Relaxed structures from a DFT study of these cases:
- an O vacancy with added S near the interface of amorphous Al2O3 on amorphous InGaZnO4
- an O vacancy near the interface of amorphous Al2O3 on amorphous InGaZnO4

They can include metastable forms and reference structures, such as a clean host or a free molecule. Learned potentials proposed many of the starting structures, and made any amorphous part.

A periodic cell (Al52Ga20In20O157SZn20, charge +1, net moment 1 μB), relaxed in HSE06:
270
Lattice="11 0 0 0 11 0 0 0 25.6374" pbc="T T T"
O 0.204 9.918 0.22
Ga 8.362 3.69 0.278
In 2.575 3.943 0.491
Zn 6.794 0.157 0.601
Zn 3.543 0.519 0.664
In 3.438 7.52 1.03
In 9.331 9.029 1.048
O 8.982 5.264 1.093
In 10.933 6.106 1.101
O 1.343 7.71 1.078
O 5.799 3.186 1.242
Ga 5.708 5.138 1.248
O 3.872 5.457 1.165
S 6.175 7.525 1.353
O 3.054 2.206 1.627
O 9.085 2.623 1.622
Zn 10.993 2.846 1.644
O 3.312 9.748 1.57
O 0.386 0.91 1.745
Zn 1.426 9.71 1.8
O 5.671 0.246 2.207
O 0.939 4.448 2.15
O 9.694 7.462 2.504
Ga 5.813 2.017 2.611
O 8.822 10.443 2.574
O 6.403 5.349 3.041
Zn 8.489 5.703 2.968
O 4.379 7.634 3.017
Ga 10.384 0.233 3.129
Ga 2.862 1.968 3.428
In 4.349 9.87 3.405
Zn 8.838 2.751 3.539
O 0.442 9.668 3.496
O 1.164 6.671 3.667
O 7.179 1.873 3.819
O 4.622 2.567 3.933
Ga 1.365 4.815 3.944
Ga 10.811 7.901 3.919
O 2.927 0.277 4.076
Zn 5.046 4.569 4.189
O 1.638 2.944 4.335
O 9.315 4.437 4.287
Zn 2.964 7.022 4.314
In 6.138 7.291 4.344
In 7.521 10.816 4.303
O 6.089 9.348 4.373
O 10.092 1.371 4.537
O 3.233 5.103 4.561
Zn 1.681 10.077 5.005
O 7.985 6.839 5.08
O 3.107 8.757 5.061
Ga 5.687 2.261 5.586
Zn 0.088 2.864 5.633
O 6.222 4.036 5.659
O 10.713 8.028 5.71
O 8.836 10.039 5.719
O 0.852 4.836 5.84
O 6.621 0.785 6.03
In 8.306 4.925 6.007
O 5.084 6.741 6.094
In 2.752 3.945 6.362
O 4.087 2.221 6.586
Zn 0.351 6.472 6.707
In 8.789 8.162 6.697
O 0.934 10.659 6.721
In 9.857 0.465 6.768
In 3.962 8.243 6.938
Zn 2.713 0.84 7.12
O 9.709 2.557 7.079
O 1.451 2.471 7.172
O 4.196 10.316 7.319
Zn 5.653 5.309 7.421
O 9.489 6.199 7.388
O 1.847 7.609 7.567
O 7.066 8.731 7.82
In 6.457 10.758 7.785
O 7.47 4.435 7.853
Ga 0.889 9.196 7.878
O 3.968 4.429 7.969
O 8.469 0.385 8.403
Ga 4.374 2.665 8.541
O 10.184 8.855 8.472
O 6.056 1.873 8.637
In 8.068 2.543 8.555
In 0.25 3.006 8.806
Zn 8.619 5.504 9.044
O 3.326 1.11 9.1
O 4.235 8.267 9.054
Ga 3.901 10.155 9.204
O 5.899 6.055 9.301
O 1.986 9.693 9.341
O 10.966 1.021 9.415
Zn 2.271 7.532 9.567
O 9.477 3.79 9.664
In 6.319 8.081 9.654
O 5.689 10.37 9.851
O 1.645 3.899 10.026
Zn 1.662 0.467 10.072
Ga 9.998 7.931 10.09
O 8.335 7.062 10.224
In 9.389 0.195 10.428
O 4.49 3.394 10.372
Ga 4.692 5.254 10.4
O 0.483 6.925 10.397
Zn 6.032 1.31 10.553
O 7.96 1.701 10.672
O 3.202 6.382 10.792
Ga 2.837 3.015 11.19
O 9.748 9.361 11.289
In 1.188 5.334 11.62
O 2.136 1.4 11.654
In 9.15 3.028 11.731
O 3.402 9.344 11.831
Zn 7.513 6.354 11.986
Ga 4.219 7.496 11.991
O 5.907 8.443 11.988
O 5.417 5.909 12.054
O 5.223 1.21 12.268
O 10.95 3.686 12.307
Zn 5.023 10.312 12.367
O 10.082 1.015 12.503
O 8.097 4.628 12.464
O 2.813 4.218 12.55
Ga 0.883 1.256 12.964
Ga 9.799 8.937 13.101
O 8.3 7.787 13.25
Ga 2.286 9.119 13.304
O 0.538 8.289 13.422
Zn 4.339 4.866 13.454
O 3.244 7.37 13.52
O 0.576 5.63 13.648
Ga 5.96 2.023 13.694
O 7.822 2.207 13.774
Ga 6.682 8.454 13.799
O 1.502 10.758 13.854
O 5.874 3.821 14.04
Al 0.046 4.018 14.1
Al 7.728 4.097 14.1
O 6.257 10.206 14.081
O 0.808 2.415 14.346
O 9.508 9.992 14.578
Al 0.64 7.002 14.653
In 9.312 1.099 14.781
O 9.408 3.858 14.874
O 7.439 5.611 15.077
O 3.09 9.26 15.097
O 5.724 7.632 15.247
O 4.113 5.717 15.347
Al 3.621 7.533 15.327
O 5.328 1.469 15.382
O 10.194 7.275 15.609
Al 1.912 10.47 15.591
Al 6.186 10.951 15.68
O 3.051 3.408 15.784
O 1.962 6.794 15.755
Al 5.803 5.736 15.854
O 0.669 4.274 16.017
Al 1.377 2.53 16.064
Al 2.442 5.062 16.069
Al 8.637 6.525 16.056
Al 9.822 9.013 16.057
O 7.825 0.353 16.222
O 2.215 1.01 16.291
Al 4.59 2.796 16.385
O 8.175 8.281 16.357
O 0.464 9.696 16.353
O 10.487 1.901 16.496
Al 9.78 3.603 16.682
O 5.72 4.143 16.792
O 5.53 9.781 16.81
Al 6.503 8.245 16.942
O 8.923 5.191 17.218
O 8.05 2.869 17.264
O 3.946 7.694 17.292
O 6.636 6.42 17.395
Al 7.254 4.388 17.639
O 2.727 10.203 17.717
Al 7.888 1.204 17.767
O 2.5 5.227 17.841
Al 4.177 9.34 17.841
O 4.27 1.975 17.901
O 1.526 2.607 18.035
Al 2.622 1.081 18.116
Al 0.988 9.613 18.058
Al 2.718 6.893 18.321
O 10.324 3.558 18.493
O 10.182 9.123 18.52
O 6.466 0.604 18.642
Al 10.874 1.822 18.616
O 1.368 7.979 18.558
O 9.309 0.859 18.746
Al 1.16 4.322 18.66
O 6.716 8.53 18.724
O 0.85 0.229 18.819
O 0.135 5.772 18.944
Al 9.456 5.089 19.212
Al 7.206 6.827 19.162
O 8.945 6.875 19.318
Al 10.693 7.476 19.268
Al 5.088 1.577 19.443
O 7.445 4.804 19.356
O 4.543 9.405 19.635
Al 9.486 10.337 19.613
Al 6.371 10.027 19.771
O 3.331 0.945 19.866
O 3.474 6.76 19.926
O 1.931 4.253 20.346
O 0.455 1.95 20.421
O 5.921 2.904 20.442
O 5.963 6.461 20.398
O 7.991 10.221 20.455
Al 0.96 0.228 20.697
Al 4.843 7.833 20.717
Al 6.158 4.71 20.825
O 5.58 0.429 20.877
O 9.731 4.744 20.941
O 2.072 9.785 20.858
Al 3.735 10.545 20.915
O 0.084 7.524 20.996
Al 2.954 5.523 21.07
O 10.433 10.4 21.052
Al 1.296 3.022 21.466
O 6.193 8.871 21.461
Al 6.617 1.761 21.719
O 4.39 4.691 21.774
Al 0.042 5.804 21.773
Al 1.638 8.193 21.762
O 3.625 8.195 22.018
O 1.796 6.314 22.128
Al 7.613 9.699 22.088
O 8.227 2.456 22.202
Al 8.861 4.267 22.422
O 7.133 4.922 22.386
O 0.971 0.5 22.508
O 2.667 2.479 22.516
O 0.429 3.999 22.611
O 3.825 10.984 22.707
Al 10.585 10.278 22.84
Al 4.131 3.352 22.914
O 9.055 9.105 22.928
O 7.131 0.251 22.964
O 5.532 2.253 23.084
O 9.796 5.966 23.059
Al 2.424 0.865 23.304
O 0.729 8.88 23.256
Al 5.374 0.162 23.596
Al 9.345 7.509 23.705
Al 4.157 8.201 23.659
Al 8.569 1.63 23.77
Al 6.606 5.818 23.837
O 9.955 0.549 24.123
O 5.262 6.909 24.094
O 5.386 9.432 24.144
O 9.303 3.576 24.183
O 7.689 7.182 24.197
Al 0.092 3.902 24.304
O 4.096 3.528 24.666
O 2.812 8.196 24.755
Al 6.558 8.352 24.898
O 2.109 0.518 24.959
Al 0.993 8.448 24.999
O 7.472 2.017 25.142
Al 5.71 2.7 25.076
O 5.16 0.909 25.208
O 6.652 4.613 25.166
O 1.013 5.103 25.191
O 10.27 7.664 25.206
O 0.544 2.551 25.335
Al 0.386 0.735 25.482
O 7.669 9.584 25.6

A periodic cell (Al52Ga20In20O157SZn20), relaxed in HSE06:
270
Lattice="11 0 0 0 11 0 0 0 25.6374" pbc="T T T"
O 0.266 9.917 0.21
Ga 8.355 3.73 0.283
In 2.588 3.944 0.486
Zn 6.978 0.275 0.682
Zn 3.566 0.536 0.669
In 9.387 9.062 1.009
O 9.015 5.283 1.107
In 10.961 6.13 1.142
In 3.542 7.537 1.106
O 1.382 7.717 1.115
O 5.803 3.179 1.179
Ga 5.705 5.155 1.16
O 3.866 5.424 1.197
S 6.163 7.501 1.198
O 3.052 2.202 1.648
O 9.078 2.642 1.616
Zn 10.988 2.878 1.63
O 3.308 9.83 1.626
O 0.371 0.938 1.722
Zn 1.426 9.678 1.827
O 0.937 4.463 2.171
O 5.826 0.275 2.309
O 8.75 10.54 2.446
O 9.64 7.53 2.483
Ga 5.771 2.088 2.6
Zn 8.414 5.79 2.94
O 6.33 5.348 2.985
Ga 10.31 0.277 3.061
O 4.121 7.642 3.166
Ga 2.791 1.991 3.443
Zn 8.811 2.839 3.519
O 0.357 9.712 3.484
In 4.178 9.824 3.528
O 0.991 6.67 3.727
O 7.128 2.034 3.842
O 4.552 2.61 3.916
Ga 10.697 7.962 3.937
Ga 1.288 4.828 3.986
Zn 4.922 4.62 4.113
In 7.309 10.867 4.105
O 2.839 0.326 4.159
In 5.957 7.285 4.216
O 1.554 2.963 4.348
O 9.281 4.52 4.274
Zn 2.77 7.075 4.391
O 5.949 9.347 4.423
O 10.06 1.414 4.479
O 3.135 5.13 4.627
O 7.842 6.862 4.958
Zn 1.522 10.167 5.053
O 2.882 8.819 5.196
Ga 5.648 2.348 5.545
O 8.681 10.041 5.476
O 6.117 4.143 5.622
Zn 0.077 2.923 5.688
O 10.569 8.102 5.731
O 6.508 0.812 5.934
O 0.799 4.88 5.918
In 8.195 4.975 5.952
O 5.022 6.806 6.103
In 2.724 4.023 6.44
In 9.704 0.503 6.474
In 8.578 8.196 6.522
O 4.082 2.303 6.62
Zn 0.223 6.535 6.72
O 0.756 10.722 6.751
In 3.875 8.282 6.946
O 9.689 2.559 7.041
Zn 2.707 0.91 7.137
O 1.448 2.504 7.207
O 9.33 6.307 7.35
O 4.127 10.375 7.321
Zn 5.602 5.369 7.388
O 1.681 7.672 7.629
In 6.342 10.794 7.685
O 7.423 4.419 7.808
O 7.015 8.785 7.795
Ga 0.787 9.292 7.942
O 3.957 4.481 8.041
O 8.405 0.395 8.157
In 8.071 2.543 8.523
Ga 4.391 2.696 8.578
O 6.063 1.871 8.656
O 10.111 9.063 8.697
In 0.222 3.002 8.837
Zn 8.539 5.509 9.015
O 4.179 8.306 9.039
O 3.316 1.147 9.136
Ga 3.865 10.199 9.216
O 5.894 6.099 9.271
O 1.954 9.755 9.364
O 10.945 1.097 9.608
O 9.428 3.788 9.643
Zn 2.225 7.572 9.58
In 6.285 8.119 9.646
O 5.687 10.36 9.799
O 1.654 3.89 10.024
In 9.353 10.902 9.987
Zn 1.653 0.497 10.162
O 8.305 7.05 10.236
Ga 9.965 7.903 10.184
O 4.508 3.421 10.387
Ga 4.677 5.282 10.362
O 0.461 6.914 10.416
Zn 6.131 1.225 10.557
O 8.082 1.492 10.594
O 3.201 6.42 10.773
Ga 2.855 3.02 11.199
O 9.722 9.369 11.343
In 1.185 5.322 11.615
O 2.177 1.414 11.728
In 9.188 2.834 11.744
O 3.39 9.361 11.849
O 5.431 5.924 12.022
Zn 7.531 6.263 11.981
Ga 4.222 7.51 11.984
O 5.896 8.473 11.969
O 5.262 1.207 12.247
O 10.934 3.697 12.27
O 8.114 4.513 12.409
Zn 5.004 10.32 12.419
O 2.836 4.26 12.524
O 10.132 1.091 12.815
Ga 0.952 1.276 13.076
Ga 9.795 8.937 13.14
O 8.305 7.743 13.237
Ga 2.296 9.117 13.339
Zn 4.356 4.892 13.441
O 0.553 8.285 13.437
O 3.272 7.362 13.524
Ga 5.948 2.036 13.695
O 0.603 5.618 13.66
O 7.797 2.186 13.793
Ga 6.695 8.434 13.773
O 1.554 10.757 13.923
O 5.878 3.837 14.034
Al 0.061 4.004 14.051
Al 7.762 4.056 14.073
O 6.264 10.184 14.081
O 1.021 2.552 14.346
O 9.502 9.935 14.633
Al 0.668 6.99 14.664
In 9.319 1.067 14.803
O 9.455 3.83 14.857
O 7.482 5.577 15.055
O 3.14 9.243 15.112
O 5.759 7.607 15.234
Al 3.664 7.516 15.333
O 5.33 1.452 15.379
O 4.144 5.707 15.354
O 10.227 7.243 15.626
Al 1.977 10.45 15.656
Al 6.203 10.937 15.676
O 3.094 3.418 15.844
Al 5.843 5.692 15.835
O 1.996 6.787 15.76
Al 1.426 2.543 16.091
O 0.691 4.283 16.132
Al 2.473 5.063 16.099
Al 8.663 6.496 16.053
Al 9.858 8.974 16.097
O 7.837 0.336 16.227
O 2.26 1.014 16.313
Al 4.619 2.773 16.41
O 8.208 8.242 16.379
O 0.505 9.666 16.371
O 10.549 1.891 16.466
Al 9.848 3.594 16.672
O 5.766 4.108 16.786
O 5.56 9.758 16.803
Al 6.528 8.215 16.933
O 8.952 5.163 17.211
O 8.097 2.836 17.254
O 3.984 7.679 17.299
O 6.664 6.388 17.379
Al 7.3 4.35 17.63
O 2.759 10.181 17.697
Al 7.919 1.18 17.773
Al 4.216 9.324 17.846
O 4.312 1.949 17.925
O 2.551 5.229 17.868
Al 2.656 1.071 18.137
O 1.562 2.592 18.066
Al 1.019 9.592 18.075
Al 2.759 6.892 18.338
O 10.345 3.53 18.504
O 10.209 9.101 18.525
O 6.503 0.569 18.643
Al 10.913 1.808 18.634
Al 1.172 4.323 18.625
O 1.401 7.964 18.576
O 9.353 0.834 18.736
O 6.744 8.502 18.714
O 0.89 0.211 18.824
O 0.142 5.764 18.901
Al 9.48 5.066 19.21
Al 7.227 6.798 19.153
O 7.481 4.77 19.344
O 8.965 6.853 19.334
Al 10.717 7.453 19.276
Al 5.133 1.541 19.462
O 4.572 9.377 19.632
Al 9.525 10.323 19.622
Al 6.405 9.991 19.773
O 3.352 0.913 19.882
O 3.498 6.76 19.944
O 1.914 4.264 20.339
O 0.483 1.926 20.436
O 5.984 6.421 20.379
O 5.983 2.849 20.451
O 8.029 10.205 20.457
Al 1.014 0.21 20.702
Al 4.877 7.802 20.733
Al 6.183 4.664 20.811
O 5.595 0.39 20.869
O 9.785 4.72 20.937
O 2.111 9.762 20.856
Al 3.783 10.51 20.934
O 0.132 7.487 21.002
Al 2.981 5.499 21.059
O 10.482 10.382 21.054
O 6.239 8.834 21.429
Al 1.33 3.013 21.459
O 4.41 4.632 21.698
Al 6.632 1.707 21.775
Al 0.094 5.775 21.786
Al 1.693 8.175 21.77
O 3.66 8.211 22.028
O 1.848 6.293 22.146
Al 7.643 9.667 22.084
O 8.276 2.397 22.218
O 7.192 4.883 22.343
Al 8.892 4.231 22.395
O 1.032 0.474 22.512
O 2.713 2.468 22.491
O 0.474 3.984 22.621
O 3.885 10.966 22.733
Al 10.64 10.262 22.844
Al 4.163 3.366 22.914
O 9.106 9.101 22.922
O 7.076 0.177 22.958
O 5.605 2.345 23.111
O 9.837 5.936 23.07
Al 2.485 0.867 23.301
O 0.783 8.859 23.264
Al 9.372 7.49 23.685
Al 4.189 8.001 23.672
Al 5.4 10.969 23.67
Al 8.685 1.701 23.819
Al 6.623 5.787 23.776
O 5.113 6.569 23.866
O 10.023 0.558 24.131
O 7.663 7.212 24.077
O 5.428 9.246 24.145
O 9.337 3.55 24.183
Al 0.121 3.929 24.311
O 4.086 3.477 24.673
O 2.865 8.142 24.794
O 2.153 0.546 24.957
Al 5.729 2.645 25.022
Al 1.056 8.42 25.01
Al 6.743 8.43 24.964
O 6.724 4.597 25.132
O 5.211 0.837 25.217
O 7.519 1.988 25.151
O 1.018 5.129 25.21
O 10.293 7.662 25.195
O 0.583 2.574 25.337
Al 0.437 0.747 25.477
O 7.787 9.71 25.54

A periodic cell (Al52Ga20In20O158Zn20), relaxed in r2SCAN:
270
Lattice="11 0 0 0 11 0 0 0 25.6374" pbc="T T T"
O 0.402 9.995 0.207
In 2.639 3.968 0.477
Zn 3.517 0.57 0.699
O 6.074 7.422 0.86
O 5.76 3.07 1.043
In 9.53 9.097 0.981
Ga 5.778 5.002 1.058
O 4.014 5.477 1.169
In 3.704 7.612 1.202
O 1.535 7.806 1.163
O 9.235 4.128 1.319
In 0.214 6.195 1.351
Zn 6.872 10.202 1.39
Zn 10.901 3.05 1.502
O 10.886 1.139 1.551
O 3.408 9.844 1.604
O 3.003 2.227 1.655
Zn 1.53 9.706 1.859
O 6.813 8.119 1.958
O 1.053 4.434 2.197
O 9.689 7.417 2.449
O 5.73 0.171 2.506
Ga 5.877 2.017 2.503
O 8.696 10.403 2.492
O 6.682 5.176 2.687
Zn 7.83 6.789 3.021
Ga 10.241 0.32 3.06
Zn 8.329 3.789 3.08
O 4.405 7.749 3.197
O 7.541 2.057 3.253
O 0.33 9.731 3.386
Ga 2.901 2.075 3.487
O 1.114 6.707 3.579
In 4.227 9.88 3.609
O 4.727 2.647 3.839
Ga 10.781 7.945 3.921
Ga 1.429 4.874 3.994
Zn 5.118 4.979 3.96
O 2.787 0.359 4.076
In 7.473 0.142 4.281
Zn 2.971 7.113 4.32
O 1.691 3.029 4.451
O 9.509 4.356 4.46
O 3.284 5.181 4.51
O 10.269 1.279 4.579
O 5.869 9.878 4.917
O 7.895 6.963 4.994
Zn 1.468 10.238 5.008
O 2.829 8.842 5.163
Zn 10.804 3.088 5.374
In 6.144 7.945 5.439
O 6.187 4.355 5.475
Ga 5.598 2.597 5.561
O 8.74 10.092 5.59
O 10.714 8.101 5.708
O 0.892 4.979 5.878
O 6.808 1.303 5.959
In 8.301 5.022 5.98
O 4.736 6.798 6.343
In 2.704 3.994 6.396
In 9.837 0.594 6.566
O 4.093 2.299 6.585
Zn 0.301 6.533 6.772
In 8.883 8.334 6.77
O 0.836 10.72 6.794
Zn 2.639 0.923 7.147
O 9.714 2.667 7.061
In 3.541 8.328 7.08
O 1.469 2.498 7.231
O 4.067 10.427 7.349
O 9.409 6.323 7.413
Zn 5.581 5.364 7.458
O 6.871 8.717 7.503
In 6.288 10.881 7.484
O 7.374 4.468 7.79
O 1.598 7.698 7.772
O 3.94 4.464 8.039
Ga 0.76 9.359 8.038
O 8.357 0.369 8.142
In 8.024 2.549 8.447
O 6.012 1.864 8.622
Ga 4.352 2.706 8.587
O 10.025 9.021 8.645
In 0.196 3.061 8.774
Zn 8.505 5.511 9.039
O 4.109 8.375 9.141
O 3.302 1.178 9.209
O 5.873 6.135 9.3
Ga 3.874 10.278 9.28
O 10.862 1.104 9.526
O 1.901 9.797 9.457
O 9.372 3.81 9.637
In 6.261 8.184 9.561
O 5.751 10.366 9.731
Zn 2.194 7.699 9.762
O 1.669 3.877 10.024
In 9.251 10.935 10.026
Zn 1.561 0.576 10.156
O 8.258 7.088 10.215
Ga 9.935 7.892 10.207
O 4.54 3.422 10.407
Ga 4.667 5.285 10.378
Zn 6.079 1.234 10.522
O 0.454 6.957 10.494
O 8.006 1.536 10.594
O 3.182 6.411 10.82
Ga 2.875 2.989 11.186
O 9.761 9.384 11.34
In 1.25 5.328 11.607
O 2.167 1.401 11.747
In 9.155 2.88 11.67
O 3.404 9.367 11.846
O 5.436 5.92 12.045
Zn 7.495 6.28 11.951
Ga 4.25 7.513 12.001
O 5.906 8.485 12.016
O 5.244 1.198 12.244
O 10.92 3.724 12.192
O 8.129 4.555 12.433
Zn 5.038 10.311 12.431
O 2.852 4.207 12.543
O 10.124 1.127 12.795
Ga 0.944 1.291 13.088
Ga 9.819 8.914 13.128
O 8.337 7.714 13.245
Ga 2.302 9.124 13.322
Zn 4.362 4.87 13.436
O 0.577 8.256 13.438
O 3.27 7.357 13.53
Ga 5.957 2.03 13.68
O 0.694 5.556 13.728
O 7.807 2.2 13.823
Ga 6.728 8.426 13.778
Al 0.002 3.984 13.93
O 1.517 10.752 13.921
O 5.881 3.83 14.045
Al 7.768 4.06 14.083
O 6.313 10.186 14.088
O 0.984 2.595 14.369
O 9.518 9.914 14.623
Al 0.711 6.973 14.671
In 9.328 1.048 14.794
O 9.491 3.876 14.877
O 7.487 5.559 15.086
O 3.156 9.254 15.104
O 5.775 7.602 15.246
O 4.157 5.699 15.348
Al 3.69 7.523 15.324
O 5.347 1.438 15.374
O 10.264 7.219 15.628
Al 1.966 10.438 15.636
Al 6.231 10.932 15.677
O 3.089 3.398 15.836
Al 5.847 5.681 15.85
O 2.023 6.792 15.796
Al 8.71 6.46 16.04
Al 1.416 2.527 16.115
Al 2.515 5.059 16.101
Al 9.869 8.953 16.087
O 7.868 0.299 16.245
O 2.255 0.993 16.303
Al 4.624 2.755 16.391
O 0.73 4.264 16.422
O 8.231 8.201 16.382
O 0.513 9.647 16.378
O 10.552 1.873 16.47
Al 9.866 3.577 16.703
O 5.763 4.09 16.802
O 5.594 9.759 16.818
Al 6.548 8.199 16.934
O 8.102 2.812 17.24
O 8.969 5.149 17.236
O 4.03 7.688 17.283
O 6.659 6.367 17.413
Al 7.313 4.329 17.625
O 2.773 10.16 17.715
Al 7.951 1.158 17.779
Al 4.244 9.327 17.848
O 4.314 1.899 17.896
O 2.651 5.22 17.867
Al 2.659 1.027 18.131
O 1.571 2.522 18.104
Al 1.033 9.557 18.079
Al 2.808 6.888 18.306
Al 1.192 4.309 18.482
O 10.225 9.059 18.541
O 10.314 3.476 18.565
O 1.427 7.926 18.569
O 6.536 0.544 18.667
Al 10.931 1.781 18.698
O 6.807 8.496 18.721
O 9.366 0.805 18.77
O 0.899 0.166 18.855
O 0.167 5.716 18.942
Al 7.267 6.789 19.149
Al 9.506 5.022 19.256
Al 10.75 7.415 19.288
Al 5.123 1.49 19.424
O 7.507 4.702 19.356
O 8.993 6.81 19.382
O 4.625 9.35 19.64
Al 9.555 10.284 19.64
Al 6.455 9.966 19.777
O 3.384 0.858 19.883
O 3.575 6.755 19.899
O 1.999 4.216 20.244
O 5.946 2.809 20.409
O 6.037 6.395 20.383
O 0.502 1.882 20.49
O 8.065 10.165 20.504
Al 1.053 0.164 20.724
Al 6.179 4.626 20.743
Al 4.919 7.769 20.715
O 5.618 0.33 20.887
O 2.155 9.705 20.863
O 9.773 4.713 21.032
Al 3.039 5.459 20.962
O 0.177 7.459 21.007
Al 3.814 10.458 20.956
O 10.525 10.329 21.066
Al 1.434 3.002 21.405
O 6.285 8.76 21.465
Al 6.558 1.657 21.699
O 4.465 4.635 21.684
Al 0.213 5.737 21.789
Al 1.748 8.123 21.77
O 3.742 8.168 22.037
O 8.251 2.154 22.145
O 1.976 6.285 22.072
Al 7.712 9.53 22.103
Al 8.802 3.887 22.233
O 7.198 4.737 22.273
O 2.81 2.392 22.405
O 1.095 0.39 22.54
O 0.691 4.029 22.572
Al 10.718 10.188 22.845
O 3.918 10.881 22.771
Al 4.198 3.344 22.876
O 9.195 9.03 22.936
O 7.124 0.036 23.046
O 5.619 2.277 23.079
Al 2.537 0.858 23.313
O 10.375 6.031 23.298
O 0.851 8.794 23.297
Al 8.432 1.184 23.698
Al 6.781 5.732 23.677
Al 4.25 7.965 23.679
Al 9.594 7.478 23.757
Al 5.408 10.833 23.756
O 9.333 3.824 23.936
O 5.383 6.681 24.008
O 9.985 0.441 24.081
O 7.88 7.07 24.073
Al 0.097 4.27 24.194
O 5.475 9.158 24.226
O 4.139 3.491 24.628
O 2.967 8.087 24.822
Al 6.72 8.125 24.941
O 2.122 0.746 24.977
O 7.557 2.023 24.994
Al 5.674 2.437 24.985
O 6.843 4.727 25.139
Al 1.18 8.425 25.056
O 5.134 0.755 25.214
O 0.39 2.734 25.202
O 1.126 5.235 25.292
O 10.413 7.662 25.329
Al 0.356 0.884 25.397
Ga 8.336 3.635 25.474
O 7.774 9.448 25.532
